Relaxed surfaces of La3BaLuSi3O13 (P21)

Miller indices refer to the conventional cell with roughly a = 9.6 Å, b = 7.2 Å, c = 9.7 Å, beta = 120.0°. A slab's termination, or an adsorbate's site, needn't be the most stable one. Unless it was free, the lattice is the bulk crystal's, which may come from another functional.

A (010) slab (4 Ba, 12 La, 4 Lu, 52 O and 12 Si atoms), relaxed in r2SCAN with the first 34 atoms held:
84
Lattice="9.5877 0 0 4.7726 8.3869 0 0 0 30.2756" pbc="T T F"
O 7.873 4.909 13.133
O 11.066 4.4 13.185
O 9.902 7.636 13.191
La 7.46 0.15 13.276
Lu 10.74 2.086 13.331
Si 7.972 3.3 13.327
La 5.815 6.38 13.305
Si 8.367 8.192 13.313
O 0.209 0.164 13.395
O 3.459 1.422 13.445
Si 12.425 5.295 13.355
O 6.513 2.603 13.468
O 4.146 4.353 13.508
O 8.914 2.9 14.6
O 12.384 6.311 14.644
O 7.644 7.514 14.608
La 4.765 2.675 15.148
Ba 9.624 5.644 15.127
O 6.733 0.785 15.601
O 1.83 2.107 15.662
O 5.542 5.731 15.709
O 4.459 0.751 16.815
O 6.488 3.478 16.757
O 3.294 3.987 16.809
Si 5.993 0.195 16.937
La 8.546 2.007 16.929
La 6.9 8.237 16.9
Si 1.936 3.092 16.979
Si 6.388 5.087 16.951
Lu 3.62 6.301 16.956
O 14.152 8.223 17.019
O 10.214 4.034 17.132
O 7.847 5.783 17.092
O 10.901 6.965 17.069
La 4.621 2.478 8.115
O 6.537 1.009 8.302
O 2.233 2.007 8.456
O 5.357 5.915 8.51
O 6.335 3.545 9.342
O 4.399 0.613 9.545
Si 5.988 0.156 9.6
O 3.285 4.029 9.601
Si 6.299 5.169 9.595
Si 1.953 3.064 9.706
O 10.147 3.871 9.69
O 7.778 5.821 9.724
O 11.044 6.955 9.66
La 8.415 2.069 9.767
La 6.817 8.232 9.835
Lu 3.648 6.342 9.941
O 14.078 8.347 9.869
O 6.649 0.874 10.919
O 1.967 2.083 11.031
O 5.48 5.486 10.992
La 9.542 5.679 11.343
Ba 4.733 2.761 11.58
O 8.779 2.674 12.034
O 12.553 6.283 12.033
O 7.636 7.61 11.95
O 6.732 0.887 18.201
O 1.961 2.028 18.214
O 5.452 5.517 18.205
La 9.598 5.731 18.818
Ba 4.786 2.715 19.148
O 12.466 6.296 19.141
O 7.66 7.552 19.207
O 8.835 2.649 19.26
Lu 10.744 2.037 20.347
O 11.127 4.374 20.322
La 7.469 0.12 20.412
O 7.931 4.833 20.436
O 0.214 0.102 20.513
Si 12.413 5.37 20.523
La 5.887 6.353 20.507
O 9.885 7.701 20.452
Si 8.116 3.22 20.645
Si 8.315 8.152 20.626
O 3.203 1.336 20.751
O 4.232 4.639 20.768
O 6.761 2.387 20.874
O 12.087 6.429 21.721
O 9.257 2.97 21.784
O 7.704 7.259 21.842
Ba 9.678 5.589 22.424

A (010) slab (4 Ba, 12 La, 4 Lu, 52 O and 12 Si atoms), relaxed in r2SCAN with the first 34 atoms held:
84
Lattice="9.5877 0 0 4.7726 8.3869 0 0 0 29.8435" pbc="T T F"
O 11.066 4.4 12.732
O 7.873 4.909 12.68
O 9.902 7.636 12.738
La 7.46 0.15 12.823
O 0.209 0.164 12.942
Lu 10.74 2.086 12.879
Si 7.972 3.3 12.874
Si 12.425 5.295 12.902
La 5.815 6.38 12.852
Si 8.367 8.192 12.86
O 3.459 1.422 12.992
O 6.513 2.603 13.015
O 4.146 4.353 13.055
O 8.914 2.9 14.147
O 12.384 6.311 14.192
O 7.644 7.514 14.155
La 4.765 2.675 14.695
Ba 9.624 5.644 14.675
O 6.733 0.785 15.148
O 1.83 2.107 15.21
O 5.542 5.731 15.256
O 6.488 3.478 16.304
O 4.459 0.751 16.362
O 3.294 3.987 16.357
La 6.9 8.237 16.447
Si 5.993 0.195 16.484
La 8.546 2.007 16.476
Si 1.936 3.092 16.526
Si 6.388 5.087 16.498
Lu 3.62 6.301 16.503
O 7.847 5.783 16.639
O 10.901 6.965 16.616
O 14.152 8.223 16.566
O 10.214 4.034 16.679
O 6.846 0.781 8.009
O 5.359 5.907 8.174
O 1.395 2.066 8.34
O 6.681 3.608 9.1
Si 6.074 0.07 9.226
La 8.473 2.025 9.206
Si 6.382 5.18 9.213
O 7.737 6.067 9.227
O 11.169 6.858 9.278
La 6.862 8.382 9.271
O 4.476 0.283 9.388
O 3.015 4.125 9.401
Si 11.32 3.161 9.507
Lu 3.668 6.225 9.523
O 14.143 8.208 9.646
O 9.94 3.998 9.678
O 6.729 0.762 10.592
O 5.543 5.414 10.637
La 9.48 5.957 10.707
O 1.966 2.13 10.798
Ba 4.768 2.707 10.792
O 7.545 7.615 11.59
O 8.766 2.483 11.725
O 12.657 6.356 11.697
O 6.641 0.835 17.863
O 1.989 2.094 17.854
O 5.53 5.47 17.86
La 9.618 5.688 18.206
Ba 4.74 2.73 18.283
O 12.58 6.293 18.808
O 8.674 2.602 18.929
O 8.082 7.748 19.041
La 7.511 0.143 19.927
Lu 10.654 2.097 19.87
O 11.115 4.356 19.874
O 8.013 4.946 20.023
La 5.992 6.407 20.027
O 0.255 0.088 20.063
Si 12.368 5.36 20.145
Si 8.1 3.345 20.271
Si 8.378 8.353 20.537
O 6.644 2.683 20.593
O 4.157 4.54 20.558
O 2.982 1.508 20.734
O 5.175 0.291 20.877
O 11.935 6.448 21.273
O 9.209 3.006 21.4
O 7.738 7.287 21.568
La 4.755 2.595 21.804
Ba 9.643 5.566 22.171
